Relaxed structures: amorphous SiO2/HfO2 with an oxide layer of 75% Sr and 25% Yb

Each slab has the added oxide between SiO2 below and HfO2 above. Learned potentials melted, quenched and relaxed it. DFT then relaxed only its middle, for up to 12 steps.

A slab (Hf24O105Si24Sr6Yb2), relaxed in r2SCAN:
161
Lattice="10.5 0 0 0 10.5 0 0 0 29" pbc="T T F"
O 4.016 4.548 5.251
O 9.2 5.596 5.323
O 5.059 8.904 5.332
O 1.372 5.433 5.37
O 3.246 7.139 5.43
O 6.581 5.103 5.457
O 7.426 7.683 5.496
O 5.934 2.507 5.615
O 7.062 10.428 5.569
O 8.515 2.015 5.718
O 2.529 9.743 5.709
Si 2.9 5.617 5.838
O 0.161 3.307 5.891
Si 5.436 4.038 5.922
Si 7.759 6.128 5.905
O 0.315 0.647 6.021
Si 0.003 4.905 6.044
Si 3.629 8.592 6.002
Si 6.535 8.962 5.998
Si 7.073 1.446 6.148
Si 9.963 1.967 6.421
Si 1.467 10.311 6.794
O 5.168 4.098 7.538
O 2.956 5.472 7.464
O 7.894 6.068 7.516
O 0.84 8.974 7.512
O 10.377 5.223 7.643
O 3.792 8.636 7.638
O 6.391 8.9 7.637
O 7.075 1.338 7.767
O 2.117 0.875 7.867
O 9.82 1.981 8.041
O 5.305 6.587 7.997
O 4.625 1.343 8.346
Si 4.356 5.309 8.262
Si 5.158 8.145 8.379
Si 9.157 5.873 8.496
O 9.367 9.912 8.825
Si 0.009 8.735 8.898
Si 6.17 1.666 9.033
Si 3.109 1.403 9.099
O 9.662 7.294 9.059
Si 9.003 0.946 9.175
O 2.88 3.006 9.543
O 6.414 3.166 9.658
O 8.67 4.89 9.73
O 4.021 5.296 9.808
O 7.446 0.937 9.913
O 5.018 8.454 9.951
O 0.928 8.632 10.184
O 3.032 0.61 10.457
Si 7.511 4.015 10.532
Si 2.956 4.295 10.548
O 9.833 1.293 10.566
O 1.621 4.934 11.059
O 6.596 5.124 11.24
Sr 0.105 6.739 11.482
Si 5.407 8.379 11.515
O 6.986 8.718 11.571
O 8.273 3.106 11.665
Sr 1.221 10.375 11.719
O 4.038 4.162 11.915
Si 9.089 1.716 11.978
O 4.974 6.896 12.109
Si 5.309 5.278 12.22
O 9.546 8.771 12.461
O 4.583 9.37 12.526
O 8.198 0.522 12.609
Si 8.057 9.336 12.672
O 10.44 1.857 12.921
Yb 3.535 2.743 13.627
O 2.639 0.408 13.745
O 5.706 4.964 13.713
Si 4.229 10.359 13.773
O 5.037 1.239 13.878
O 7.396 9.002 14.101
O 1.537 3.411 14.414
Si 0.202 2.446 14.488
Sr 5.738 7.341 14.825
O 9.275 2.976 14.911
O 4.081 9.507 15.177
Sr 7.198 4.018 15.305
O 3.983 3.455 15.425
O 0.647 1.181 15.506
O 0.701 8.721 15.533
Sr 9.062 9.933 15.506
O 0.903 5.962 15.705
Hf 2.091 10.01 15.688
O 3.817 6.207 15.907
Hf 2.481 4.774 16.013
O 7.463 6.223 16.146
Sr 4.564 1.603 16.98
Hf 0.723 7.242 17.153
O 6.64 0.258 17.367
O 2.313 0.553 17.382
O 2.447 8.542 17.421
O 6.464 3.033 17.524
O 2.249 3.26 17.484
O 9.405 8.384 17.464
O 9.577 0.513 17.662
O 9.504 3.016 17.739
O 6.085 8.025 17.709
Yb 4.085 7.111 17.813
Hf 0.735 1.803 17.917
Hf 7.918 6.988 17.851
O 2.152 5.838 18.004
Hf 7.901 1.603 18.14
O 9.878 5.99 18.178
O 4.524 5.326 18.819
O 4.396 0.157 18.994
O 7.561 5.4 19.046
Hf 6.105 9.59 19.064
Hf 6.018 4.093 19.174
Hf 2.727 4.269 19.177
Hf 9.414 4.369 19.173
Hf 9.617 9.57 19.208
Hf 2.595 9.735 19.15
O 0.856 0.465 19.423
O 7.83 0.275 19.6
O 4.277 2.977 19.62
O 0.81 3.291 19.585
O 7.903 8.255 19.628
O 0.783 8.355 19.558
O 7.82 2.976 19.705
O 4.173 8.273 19.661
O 2.556 4.207 21.27
O 6.058 4.208 21.269
O 9.556 4.207 21.268
O 2.555 9.46 21.281
O 6.058 9.458 21.279
O 9.555 9.459 21.284
O 2.557 1.679 21.468
O 6.054 1.68 21.47
O 9.555 1.68 21.47
O 2.556 6.933 21.474
O 6.055 6.932 21.473
O 9.556 6.932 21.474
Hf 0.806 2.794 21.751
Hf 4.305 2.793 21.753
Hf 7.804 2.794 21.751
Hf 0.806 8.047 21.766
Hf 4.307 8.045 21.764
Hf 7.806 8.046 21.765
Hf 2.555 0.21 22.863
Hf 6.055 0.208 22.863
Hf 9.554 0.212 22.865
Hf 2.555 5.455 22.856
Hf 6.055 5.455 22.856
Hf 9.555 5.454 22.856
O 0.805 4.159 23.226
O 4.307 4.159 23.226
O 7.808 4.16 23.226
O 0.807 9.413 23.241
O 4.31 9.411 23.238
O 7.804 9.413 23.24
O 0.806 1.355 23.28
O 4.304 1.353 23.284
O 7.803 1.355 23.282
O 0.806 6.599 23.285
O 4.304 6.599 23.286
O 7.803 6.6 23.284

A slab (Hf24O105Si24Sr6Yb2), relaxed in r2SCAN:
161
Lattice="10.5 0 0 0 10.5 0 0 0 29" pbc="T T F"
O 4.233 2.712 5.226
O 6.726 3.791 5.156
O 1.91 1.123 5.616
O 9.252 4.657 5.652
Si 5.255 3.833 5.841
O 4.84 5.424 5.82
O 0.233 6.815 5.97
O 0.331 9.541 5.991
Si 3.357 1.663 6.143
Si 7.985 3.82 6.184
O 4.16 0.255 6.37
O 8.543 8.26 6.445
O 8.288 2.269 6.503
Si 10.364 5.351 6.608
Si 10.164 8.204 6.604
Si 1.011 0.326 6.717
O 1.026 4.237 6.751
O 6.202 9.382 6.844
O 4.175 7.852 6.976
Si 4.406 6.244 7.186
Si 4.647 9.438 7.223
O 10.489 1.35 7.423
O 2.946 2.609 7.423
O 5.408 3.419 7.438
Si 7.622 9.087 7.498
O 7.623 4.59 7.574
O 3.037 5.492 7.577
Si 8.918 1.454 7.741
Si 2.288 4.052 7.752
O 8.337 10.475 7.835
O 1.908 10.267 7.941
O 9.9 5.67 8.14
O 10.433 8.205 8.219
Si 6.268 4.406 8.428
O 5.475 5.844 8.395
O 4.267 9.809 8.764
O 7.386 8.302 8.883
O 8.599 2.178 9.139
Si 10.288 6.881 9.146
O 1.977 4.086 9.35
Si 2.802 10.281 9.268
O 2.647 1.278 9.945
O 6.332 3.835 9.886
O 1.116 6.495 9.975
O 9.068 7.004 10.228
O 3.769 5.782 10.354
Si 7.577 7.735 10.382
Si 2.185 5.329 10.451
O 2.029 9.593 10.548
O 10.482 0.782 10.553
Si 9.04 1.524 10.638
Sr 8.396 4.667 10.592
O 6.521 6.539 10.722
O 7.785 0.596 10.944
Si 1.528 0.618 11.078
Sr 3.839 2.891 11.408
Si 4.974 6.27 11.376
O 9.204 2.715 11.718
O 7.682 8.671 11.679
O 1.976 4.696 11.881
O 4.528 7.628 12.027
O 5.565 10.267 12.098
Si 7.161 10.208 12.173
O 5.184 4.985 12.369
O 1.925 1.203 12.471
O 9.391 4.962 12.974
O 7.204 3.512 13.117
Si 8.845 3.48 13.213
Hf 4.498 9.067 13.449
O 7.895 10.485 13.572
O 4.752 2.821 13.662
Si 5.788 4.134 13.661
Sr 1.122 5.739 13.959
O 2.815 8.328 14.226
O 9.326 2.55 14.402
Sr 8.447 8.145 14.499
O 5.863 8.282 14.535
O 4.643 0.218 14.624
Sr 1.129 1.767 14.758
O 0.305 7.956 14.838
Si 4.716 1.781 15.01
O 5.855 4.961 14.987
Si 1.71 8.497 15.436
Yb 7.892 1.275 15.471
O 1.601 4.119 15.541
O 3.355 2.087 15.79
O 6.076 2.172 15.767
O 1.756 10.064 15.894
O 7.493 9.881 16.354
O 7.349 7.058 16.453
Hf 5.877 8.647 16.511
O 2.189 7.584 16.709
Yb 5.868 5.201 17.077
Hf 2.402 3.533 17.194
O 4.871 7.114 17.23
O 1.275 1.844 17.282
O 8.787 1.459 17.388
Hf 2.676 0.413 17.512
O 3.778 4.965 17.684
O 4.453 9.717 17.661
O 9.595 5.76 17.885
O 9.539 8.862 18.022
O 3.668 2.089 18.242
Hf 3.163 6.792 18.238
Hf 8.345 7.208 18.167
Hf 8.136 10.425 18.363
O 6.498 3.461 18.595
O 6.839 8.691 18.568
O 1.343 4.235 18.817
O 6.816 6.072 18.968
O 1.633 10.132 18.962
Sr 10.407 2.168 19.189
O 6.525 0.592 19.347
O 1.371 7.151 19.357
Hf 5.145 2.106 19.5
Hf 0.076 5.533 19.553
Hf 0.276 8.92 19.631
Hf 5.197 9.304 19.598
O 4.118 7.608 19.901
O 9.4 0.059 20.017
O 9.338 7.288 20.132
O 4.119 0.367 20.183
O 9.007 4.123 20.152
Hf 6.782 4.638 20.157
O 4.742 3.905 20.269
O 5.445 2.096 21.75
O 0.191 9.085 21.748
O 5.441 9.09 21.746
O 0.195 2.094 21.75
O 0.193 5.584 21.752
O 5.444 5.586 21.752
O 8.166 2.088 21.944
O 8.165 5.587 21.948
O 2.913 9.082 21.944
O 8.164 9.088 21.938
O 2.917 2.087 21.95
O 2.915 5.584 21.951
Hf 4.026 0.334 22.232
Hf 9.279 0.338 22.23
Hf 4.032 3.836 22.238
Hf 9.281 3.837 22.234
Hf 4.027 7.334 22.234
Hf 9.278 7.337 22.231
Hf 1.443 2.084 23.337
Hf 6.693 2.086 23.334
Hf 1.441 5.582 23.339
Hf 6.693 5.587 23.337
Hf 1.44 9.081 23.335
Hf 6.692 9.086 23.33
O 0.145 0.338 23.704
O 5.396 0.34 23.703
O 0.148 3.837 23.712
O 5.399 3.84 23.713
O 0.144 7.334 23.707
O 5.397 7.341 23.705
O 2.585 0.329 23.757
O 7.837 0.334 23.755
O 2.591 3.832 23.764
O 7.84 3.835 23.757
O 2.586 7.334 23.762
O 7.837 7.34 23.756

A slab (Hf24O105Si24Sr6Yb2), relaxed in r2SCAN:
161
Lattice="10.5 0 0 0 10.5 0 0 0 30" pbc="T T F"
O 2.177 1.953 5.453
O 4.917 3.121 5.715
O 10.025 1.533 5.872
O 7.594 2.522 5.968
O 1.139 9.95 5.973
O 7.888 10.375 6.101
Si 1.027 1.058 6.232
Si 3.613 2.255 6.226
O 4.228 0.771 6.4
Si 8.544 1.323 6.516
O 7.317 7.693 6.498
Si 6.32 3.353 6.552
O 6.665 4.953 6.56
O 0.892 7.412 6.712
O 9.104 5.886 6.833
O 3.289 8.769 6.851
Si 1.653 8.799 7.021
O 0.946 4.78 7.054
Si 7.544 6.204 7.14
Si 7.343 9.203 7.101
Si 0.102 6.146 7.362
Si 4.272 9.977 7.37
O 3.107 3.1 7.526
O 5.803 9.532 7.492
O 1.308 1.248 7.837
O 6.145 2.661 8.031
Si 2.081 4.221 8.062
O 8.712 1.345 8.161
O 3.034 5.487 8.417
O 8.376 9.32 8.381
O 1.35 9.315 8.562
O 7.179 6.339 8.719
O 3.615 0.023 8.755
Si 2.012 0.276 8.949
O 10.498 6.438 8.942
Si 8.544 0.18 9.285
O 1.484 3.647 9.467
Si 5.56 3.065 9.566
Si 3.821 5.576 9.816
O 5.177 6.397 9.76
O 7.097 0.029 10.025
O 4.223 3.98 9.962
O 6.669 4.143 10.096
Si 6.626 5.764 10.089
O 1.804 1.1 10.336
O 5.18 1.67 10.309
Si 9.943 6.382 10.444
O 9.681 10.304 10.413
O 9.161 4.957 10.632
Si 5.724 0.202 10.808
Si 1.559 2.685 10.797
O 9.134 7.753 10.809
O 4.782 9.343 10.765
O 3.219 6.676 10.913
O 8.166 2.239 11.08
Si 9.065 3.513 11.42
O 0.71 6.393 11.441
O 0.075 2.864 11.455
O 7.049 6.405 11.489
Si 4.05 8.061 11.51
Si 9.485 9.142 11.588
O 2.443 3.088 12.062
O 2.655 8.637 12.133
O 6.105 0.454 12.374
Si 1.453 7.518 12.374
O 0.303 8.725 12.512
O 5.05 7.624 12.691
O 8.594 9.813 12.748
Si 6.214 6.484 12.908
O 8.788 3.742 13.027
Yb 8.141 1.425 13.097
O 5.563 5.04 13.151
O 1.829 6.574 13.628
Sr 0.732 4.104 13.735
Sr 4.101 3.232 13.757
Si 5.58 0.516 13.935
Sr 1.604 0.285 13.982
O 4.004 0.564 14.05
O 7.237 6.858 14.102
O 6.335 1.94 14.366
Sr 7.253 4.461 14.744
O 9.441 1.496 14.812
O 6.254 9.838 14.771
Sr 8.276 8.79 15.035
O 2.059 2.511 15.133
O 1.954 8.877 15.348
Hf 1.991 6.993 15.614
O 0.508 5.597 15.772
O 4.965 3.883 16.032
O 3.865 6.568 16.035
Sr 4.363 9.105 15.977
Hf 9.296 1.778 16.776
O 7.907 3.388 16.906
O 0.606 0.712 17.016
O 7.584 0.67 17.025
Yb 5.888 2.172 17.046
O 3.932 1.064 17.125
Hf 2.084 2.214 17.066
O 0.157 3.217 17.349
Hf 4.296 5.13 17.438
O 2.523 4.144 17.677
Hf 0.571 5.131 17.721
O 6.108 6.37 17.699
O 1.825 6.822 17.71
O 9.164 6.057 17.886
Hf 7.363 4.874 18.226
O 5.667 9.32 18.224
O 9.294 9.235 18.251
O 5.675 3.886 18.461
O 2.337 9.426 18.451
Hf 0.514 10.333 18.894
Hf 7.534 10.365 18.892
Hf 4.01 0.024 18.972
O 9.277 1.28 18.983
O 5.84 1.273 19.096
O 2.239 1.439 19.105
O 4.028 6.024 19.483
Hf 9.284 7.444 19.46
Hf 5.726 7.525 19.468
Hf 2.314 7.577 19.527
O 0.53 5.823 19.692
O 7.529 5.978 19.839
O 7.51 8.487 19.82
O 0.503 8.463 19.906
O 4.066 8.578 19.981
O 7.599 3.301 20.417
O 0.531 3.216 20.601
O 4.039 3.255 20.637
O 0.486 0.649 20.817
O 7.586 0.708 20.831
O 4.037 0.76 20.853
Hf 9.311 2.208 20.984
Hf 2.293 2.275 21.032
Hf 5.798 2.281 20.968
O 2.28 6.689 21.425
O 5.782 6.688 21.419
O 9.294 6.685 21.424
Hf 0.552 5.152 21.623
Hf 4.052 5.155 21.622
Hf 7.557 5.153 21.621
O 2.301 4.166 22.12
O 5.802 4.169 22.119
O 9.301 4.162 22.129
O 2.285 9.26 22.101
O 5.79 9.261 22.09
O 9.285 9.256 22.104
Hf 0.531 10.358 22.649
Hf 4.032 10.361 22.638
Hf 7.533 10.36 22.65
O 2.291 1.196 22.804
O 5.789 1.196 22.806
O 9.292 1.192 22.822
Hf 2.288 7.592 23.23
Hf 5.789 7.597 23.225
Hf 9.291 7.588 23.232
O 0.542 6.337 23.368
O 4.041 6.341 23.362
O 7.542 6.343 23.359
O 4.044 8.783 23.942
O 0.537 8.778 23.95
O 7.531 8.781 23.95

A slab (Hf24O105Si24Sr6Yb2), relaxed in r2SCAN:
161
Lattice="10.5 0 0 0 10.5 0 0 0 29" pbc="T T F"
O 7.251 0.693 5.311
O 0.292 7.362 5.342
O 4.544 0.043 5.395
O 9.718 9.804 5.427
O 3.735 7.748 5.536
O 1.915 9.595 5.466
O 5.562 2.706 5.785
O 0.119 4.393 5.759
Si 5.759 1.071 5.948
Si 0.486 8.895 5.911
Si 3.477 9.357 5.917
Si 8.717 0.44 6.043
O 9.642 1.796 6.041
O 4.323 5.068 6.041
Si 0.344 5.976 6.238
Si 3.5 6.407 6.498
Si 5.507 4.121 6.657
O 1.92 6.02 6.716
Si 10.071 3.192 6.754
O 6.832 5.11 6.788
O 9.479 6.137 7.168
O 5.866 0.78 7.544
O 8.721 3.647 7.518
O 0.529 8.757 7.545
O 3.595 9.379 7.545
O 8.28 10.356 7.514
Si 8.234 5.179 7.655
O 4.152 6.838 7.925
O 6.113 8.684 7.931
O 0.654 3.058 7.97
O 5.189 3.599 8.165
Si 6.819 10.139 8.197
Si 4.563 8.34 8.349
O 0.574 0.648 8.541
Si 0.458 9.596 8.918
Si 0.402 2.065 9.248
O 7.982 5.606 9.217
Si 4.912 3.821 9.729
O 6.957 10.439 9.731
O 1.515 8.783 9.777
O 9.498 2.239 9.925
O 3.334 4.205 9.875
O 4.405 8.383 9.957
O 9.662 9.745 10.109
Yb 7.379 1.965 10.184
O 5.647 5.195 10.214
Sr 2.307 6.71 10.194
O 1.65 2.153 10.3
O 5.358 2.521 10.476
Si 7.228 5.229 10.633
Si 2.429 3.393 10.95
O 1.295 4.568 11.163
O 7.707 3.861 11.26
Si 4.535 8.626 11.546
Si 9.123 10.371 11.49
O 8.101 1.063 11.911
O 7.201 6.334 11.876
O 5.777 9.508 12.026
O 4.693 7.108 12.217
O 3.159 9.05 12.207
O 3.123 2.945 12.313
O 10.447 0.421 12.459
O 8.401 9.169 12.455
O 9.795 5.346 12.61
Si 0.848 5.067 12.655
O 1.922 6.263 12.958
Si 6.011 6.545 12.977
O 0.493 8.374 13.021
Si 6.924 9.351 13.139
Sr 8.757 3.075 13.313
Yb 1.904 1.817 13.592
Si 0.357 9.85 13.598
O 0.979 3.798 13.672
O 6.686 7.825 13.848
Hf 2.438 8.027 13.765
Sr 9.175 7.083 13.895
O 5.682 5.385 14.036
O 1.84 10.2 14.18
O 5.726 2.392 14.341
O 6.742 10.387 14.335
O 9.835 9.79 14.885
Hf 4.457 3.872 14.973
Si 6.455 1.242 15.193
O 0.116 2.059 15.158
O 3.755 7.711 15.238
O 2.922 2.517 15.26
O 2.775 5.06 15.454
O 1.167 7.883 15.601
O 10.048 5.19 15.683
O 7.887 1.806 15.762
Hf 1.062 3.925 15.782
Si 10.466 8.877 16.116
Sr 6.381 6.691 16.41
O 9.263 7.823 16.412
O 5.572 0.854 16.546
O 5.159 4.041 16.716
Hf 2.779 6.738 16.704
Hf 9.713 1.382 16.827
O 0.52 10.068 17.126
Sr 3.056 1.084 17.276
O 0.708 2.726 17.536
O 8.078 5.321 17.515
O 1.271 5.36 17.524
O 8.352 10.414 17.484
Hf 9.829 6.167 17.564
O 4.395 6.246 17.71
Hf 6.884 1.28 18.045
O 2.296 8.056 18.13
O 8.614 2.429 18.218
O 6.889 8.015 18.318
O 3.131 3.044 18.602
Hf 4.65 4.405 18.768
O 6.185 2.927 18.914
O 9.963 7.854 18.872
Hf 8.274 9.11 19.043
Hf 1.444 4.017 19.088
Hf 7.908 4.13 19.091
Sr 4.64 8.276 19.123
Hf 1.075 9.307 19.134
O 9.904 4.958 19.39
O 6.564 0.014 19.497
O 2.695 10.437 19.458
O 2.895 5.306 19.62
O 6.329 5.344 19.59
O 9.947 10.466 19.598
O 1.139 4.044 21.18
O 4.639 4.042 21.178
O 8.136 4.044 21.181
O 1.14 9.295 21.177
O 4.637 9.291 21.179
O 8.136 9.294 21.176
O 1.139 1.321 21.373
O 4.638 1.318 21.373
O 8.137 1.32 21.372
O 1.137 6.569 21.371
O 4.638 6.566 21.373
O 8.137 6.569 21.372
Hf 2.887 0.204 21.664
Hf 6.387 0.203 21.663
Hf 9.888 0.206 21.66
Hf 2.886 5.453 21.661
Hf 6.387 5.453 21.664
Hf 9.887 5.455 21.664
Hf 1.139 2.789 22.764
Hf 4.639 2.788 22.762
Hf 8.138 2.789 22.763
Hf 1.139 8.039 22.76
Hf 4.638 8.037 22.762
Hf 8.138 8.039 22.76
O 2.888 4.08 23.135
O 6.385 4.08 23.136
O 9.887 4.083 23.137
O 2.887 9.33 23.136
O 6.388 9.33 23.135
O 9.887 9.332 23.129
O 2.888 1.639 23.19
O 6.388 1.639 23.189
O 9.888 1.641 23.188
O 2.887 6.889 23.186
O 6.388 6.889 23.189
O 9.888 6.892 23.188

A slab (Hf24O105Si24Sr6Yb2), relaxed in r2SCAN:
161
Lattice="10.5 0 0 0 10.5 0 0 0 29" pbc="T T F"
O 6.674 5.241 5.19
O 9.338 4.465 5.33
O 5.724 2.921 5.434
O 8.583 6.984 5.419
O 5.652 0.36 5.563
O 3.814 4.537 5.645
O 0.932 2.723 5.706
O 0.122 8.522 5.661
O 7.84 9.416 5.657
Si 8.158 5.497 5.819
O 5.369 8.294 5.81
O 1.144 0.239 5.904
Si 5.435 4.437 5.888
O 3.397 1.702 5.997
O 3.029 6.829 6.026
Si 9.041 8.372 6.075
Si 5.002 1.686 6.18
Si 6.322 9.556 6.223
Si 0.051 3.935 6.284
Si 1.845 1.586 6.407
O 1.177 5.092 6.506
Si 1.333 9.261 6.508
Si 2.759 5.348 6.607
Si 4.019 7.942 6.642
O 2.973 9.179 6.551
O 8.157 5.403 7.447
O 5.596 4.886 7.451
O 5.412 1.902 7.725
O 9.838 3.473 7.679
O 8.956 8.503 7.697
O 6.14 9.698 7.841
O 1.737 1.59 8.026
O 4.577 7.365 8.078
O 0.969 8.95 8.065
O 3.217 5.222 8.19
Si 8.679 4.283 8.497
Si 4.744 5.787 8.504
Si 9.995 9.21 8.71
O 9.903 0.354 8.759
O 7.448 3.324 8.955
Si 6.221 2.257 9.076
Si 0.644 1.343 9.224
Si 6.54 9.776 9.428
O 6.854 0.881 9.68
O 9.387 4.929 9.792
O 5.4 5.661 9.927
O 7.83 8.969 9.934
O 10.494 2.569 10.052
O 5.225 2.809 10.22
O 10.391 8.704 10.271
O 1.401 0.461 10.369
O 5.306 9.346 10.444
Si 10.266 4.006 10.856
O 1.252 4.677 10.978
Si 0.56 9.916 11.252
Si 5.117 5.867 11.506
O 3.507 5.907 11.714
Si 4.971 3.041 11.813
O 5.978 7.176 11.906
Yb 8.593 8.528 11.881
Sr 8.164 1.661 12.017
O 3.373 3.298 11.97
Si 5.54 8.784 11.965
O 9.667 10.344 11.964
Si 2.462 4.665 12.051
O 9.435 3.799 12.188
O 5.686 4.521 12.23
O 1.499 9.435 12.444
O 6.84 9.486 12.63
O 5.679 2.026 12.79
O 4.205 8.793 12.88
O 10.11 7.773 13.379
O 1.875 4.753 13.524
Si 0.867 8.767 13.805
O 2.054 7.646 14.102
Si 3.655 7.996 14.225
O 8.188 1.668 14.347
Sr 7.237 3.831 14.419
Yb 0.428 5.9 14.516
O 4.461 6.649 14.605
Sr 6.049 0.45 14.76
O 0.677 9.686 15.068
O 9.039 5.344 15.268
Sr 3.434 4.279 15.44
O 3.975 8.968 15.482
Sr 10.125 1.274 15.677
O 6.73 8.939 16.034
O 1.663 2.647 16.138
O 6.066 2.517 16.231
O 1.574 5.793 16.2
O 6.371 5.849 16.334
Hf 5.275 7.528 16.423
Hf 8.241 5.696 17.002
Sr 1.959 9.254 17.407
O 8.438 0.706 17.607
O 3.582 7.082 17.629
O 3.335 0.799 17.797
O 8.224 3.834 17.809
O 8.316 7.504 17.796
Hf 6.982 2.165 17.883
O 3.34 4.165 17.854
Hf 7.44 9.322 17.86
Hf 2.116 2.413 18
O 10.079 5.743 18.095
Hf 1.746 5.702 18.164
O 5.788 8.234 18.321
O 10.11 9.296 18.317
O 6.106 0.305 18.405
O 0.6 1.215 18.457
O 0.947 3.909 18.977
O 1.186 7.412 19.047
O 5.671 2.595 19.293
Hf 9.728 7.536 19.317
Hf 9.578 0.447 19.375
Hf 4.418 0.662 19.416
Hf 9.524 4.122 19.435
O 5.626 5.756 19.422
Hf 4.506 4.193 19.517
Hf 4.42 7.373 19.467
O 3.55 9.319 19.844
O 3.201 2.309 19.944
O 8.605 2.271 19.858
O 3.078 5.762 19.95
O 8.298 9.29 19.933
O 8.596 5.803 20.017
O 4.402 0.538 21.563
O 9.654 0.546 21.567
O 4.397 4.041 21.558
O 9.648 4.055 21.564
O 4.404 7.536 21.566
O 9.656 7.56 21.575
O 1.873 0.544 21.759
O 7.123 0.545 21.763
O 1.867 4.044 21.75
O 7.12 4.05 21.757
O 1.874 7.547 21.762
O 7.126 7.549 21.77
Hf 2.984 2.295 22.04
Hf 8.233 2.299 22.044
Hf 2.987 5.793 22.041
Hf 2.989 9.295 22.046
Hf 8.238 5.799 22.053
Hf 8.242 9.299 22.058
Hf 0.399 4.048 23.147
Hf 5.645 4.043 23.146
Hf 0.4 0.548 23.152
Hf 5.649 0.542 23.151
Hf 0.405 7.549 23.157
Hf 5.651 7.542 23.154
O 4.348 2.294 23.516
O 9.599 2.307 23.518
O 4.352 5.787 23.519
O 9.607 5.803 23.527
O 4.354 9.291 23.524
O 9.605 9.307 23.538
O 1.543 2.298 23.569
O 6.79 2.296 23.569
O 1.549 5.793 23.568
O 6.795 5.792 23.578
O 1.549 9.299 23.575
O 6.795 9.296 23.58

A slab (Hf24O105Si24Sr6Yb2), relaxed in r2SCAN:
161
Lattice="10.5 0 0 0 10.5 0 0 0 29" pbc="T T F"
O 9.456 5.36 5.305
O 6.75 5.894 5.327
O 4.896 7.964 5.301
O 4.37 0.25 5.601
O 0.571 7.324 5.601
O 1.628 4.806 5.687
O 2.514 9.02 5.703
O 4.18 5.397 5.759
Si 5.356 6.507 5.92
O 3.513 2.834 6.046
Si 0.357 5.767 6.04
Si 4.083 9.208 6.025
O 6.089 2.103 6.068
Si 8.049 5.33 6.132
O 0.042 10.028 6.055
Si 1.043 8.726 6.262
Si 4.574 1.642 6.419
Si 3.06 4.377 6.36
O 7.927 3.803 6.64
O 8.487 1.21 6.837
Si 7.349 2.369 7.049
Si 9.803 0.37 7.259
O 8.207 6.273 7.452
O 5.62 6.753 7.503
O 4.476 9.098 7.606
O 0.142 5.611 7.661
O 1.114 8.47 7.854
O 4.504 1.344 8.024
O 0.369 1.413 7.964
O 2.906 4.525 7.983
Si 4.758 7.742 8.44
O 9.441 9.755 8.388
O 6.78 2.412 8.585
Si 9.351 6.058 8.566
O 3.315 7.041 8.606
Si 0.017 8.71 9.012
Si 5.582 1.565 9.205
Si 3.153 5.544 9.265
O 9.739 7.377 9.493
Si 0.66 1.094 9.582
O 6.117 0.127 9.674
O 9.242 4.791 9.66
O 5.341 8.17 9.863
O 4.591 5.37 9.973
O 0.602 9.891 10.054
O 2.095 1.526 10.172
O 9.994 2.047 10.192
O 5.103 2.44 10.438
O 2.023 5.457 10.45
Si 5.294 9.601 10.619
Si 9.544 3.528 10.705
O 3.813 10.202 10.906
O 6.963 5.971 11.022
Si 5.409 5.736 11.353
Si 2.843 0.879 11.515
O 8.241 3.228 11.611
O 0.251 3.978 11.715
Si 1.274 5.266 11.918
Si 5.053 2.777 12.018
O 6.061 9.464 11.983
O 5.166 4.35 12.229
O 0.279 6.509 12.251
Yb 8.501 6.487 12.282
O 8.202 0.624 12.389
O 3.656 2.022 12.38
O 4.888 6.831 12.42
O 1.758 0.328 12.524
Sr 0.286 9.018 12.515
Si 7.879 2.186 12.862
O 8.314 8.544 12.859
Si 7.3 9.84 12.929
O 6.235 2.181 12.951
O 2.252 4.853 13.159
O 7.785 5.78 14.034
Sr 0.616 1.836 14.121
O 8.666 2.574 14.183
Yb 5.769 6.319 14.266
O 6.602 10.189 14.339
O 10.378 10.005 14.574
Si 2.873 4.636 14.716
O 4.453 4.883 14.931
O 2.64 3.089 15.168
Sr 4.392 9.796 15.585
Sr 9.53 5.083 15.713
O 1.98 5.588 15.685
O 2.532 8.231 15.844
Sr 8.253 9.563 15.841
O 5.924 7.717 15.861
O 2.122 0.52 16.044
Hf 0.888 9.425 16.129
O 9.965 7.824 16.334
O 0.279 2.891 16.384
Sr 6.197 2.669 16.584
Hf 2.263 2.272 17.022
Hf 2.292 6.841 17.243
O 8.212 3.676 17.297
O 10.182 0.025 17.369
O 4.189 1.388 17.499
O 7.79 0.985 17.556
O 7.864 6.235 17.696
O 4.212 6.298 17.668
Hf 9.551 2.148 17.794
O 0.52 5.898 17.815
Hf 6.028 7.416 17.801
O 7.619 8.678 18.095
O 4.848 9.056 18.115
O 1.319 8.562 18.177
Hf 9.528 7.494 18.278
O 2.705 3.877 18.425
O 1.002 1.835 18.529
O 5.924 3.885 18.749
Hf 7.832 4.731 19.044
Hf 4.391 0.175 19.079
Hf 4.314 4.983 19.219
Hf 0.698 10.3 19.203
Hf 7.916 10.311 19.224
O 9.631 3.632 19.282
Hf 0.894 4.63 19.294
O 9.591 9.004 19.573
O 6.145 0.767 19.743
O 9.461 1.011 19.717
O 2.476 6.05 19.707
O 5.986 6.296 19.651
O 2.575 0.439 19.76
O 9.482 6.099 19.764
O 0.788 4.939 21.341
O 4.295 4.939 21.343
O 7.789 4.936 21.344
O 0.788 10.188 21.34
O 4.298 10.188 21.342
O 7.789 10.187 21.345
O 0.787 2.212 21.533
O 4.29 2.213 21.535
O 7.787 2.212 21.541
O 0.79 7.463 21.533
O 4.292 7.463 21.536
O 7.79 7.462 21.538
Hf 2.54 1.099 21.824
Hf 6.039 1.096 21.83
Hf 9.537 1.097 21.827
Hf 2.54 6.349 21.824
Hf 6.041 6.346 21.828
Hf 9.539 6.348 21.826
Hf 0.789 3.683 22.922
Hf 4.29 3.683 22.925
Hf 7.789 3.682 22.928
Hf 0.791 8.933 22.923
Hf 4.293 8.933 22.925
Hf 7.792 8.932 22.927
O 2.538 2.535 23.348
O 2.538 4.975 23.294
O 6.039 4.973 23.302
O 9.538 4.975 23.299
O 2.541 7.785 23.35
O 2.541 10.226 23.293
O 6.04 10.223 23.303
O 9.54 10.225 23.3
O 6.037 2.532 23.355
O 9.54 2.534 23.352
O 6.041 7.782 23.354
O 9.543 7.784 23.351
